Relaxed crystal structures

Ni3Mn5O12 (R3), relaxed in r2SCAN+U:
{"group": "R3", "cell": {"a": 4.943, "c": 27.509}, "sites": [["Mn", "3a", 0, 0, 0.1814], ["Ni", "3a", 0, 0, 0.6804], ["Ni", "3a", 0, 0, 0.3245], ["Ni", "3a", 0, 0, 0.8232], ["Mn", "3a", 0, 0, 0.0796], ["Mn", "3a", 0, 0, 0.5822], ["Mn", "3a", 0, 0, 0.4225], ["Mn", "3a", 0, 0, 0.9249], ["O", "9b", 0.6844, 0.9793, 0.1236], ["O", "9b", 0.6858, 0.9838, 0.6251], ["O", "9b", 0.315, 0.0274, 0.8809], ["O", "9b", 0.3169, 0.0205, 0.3795]]}
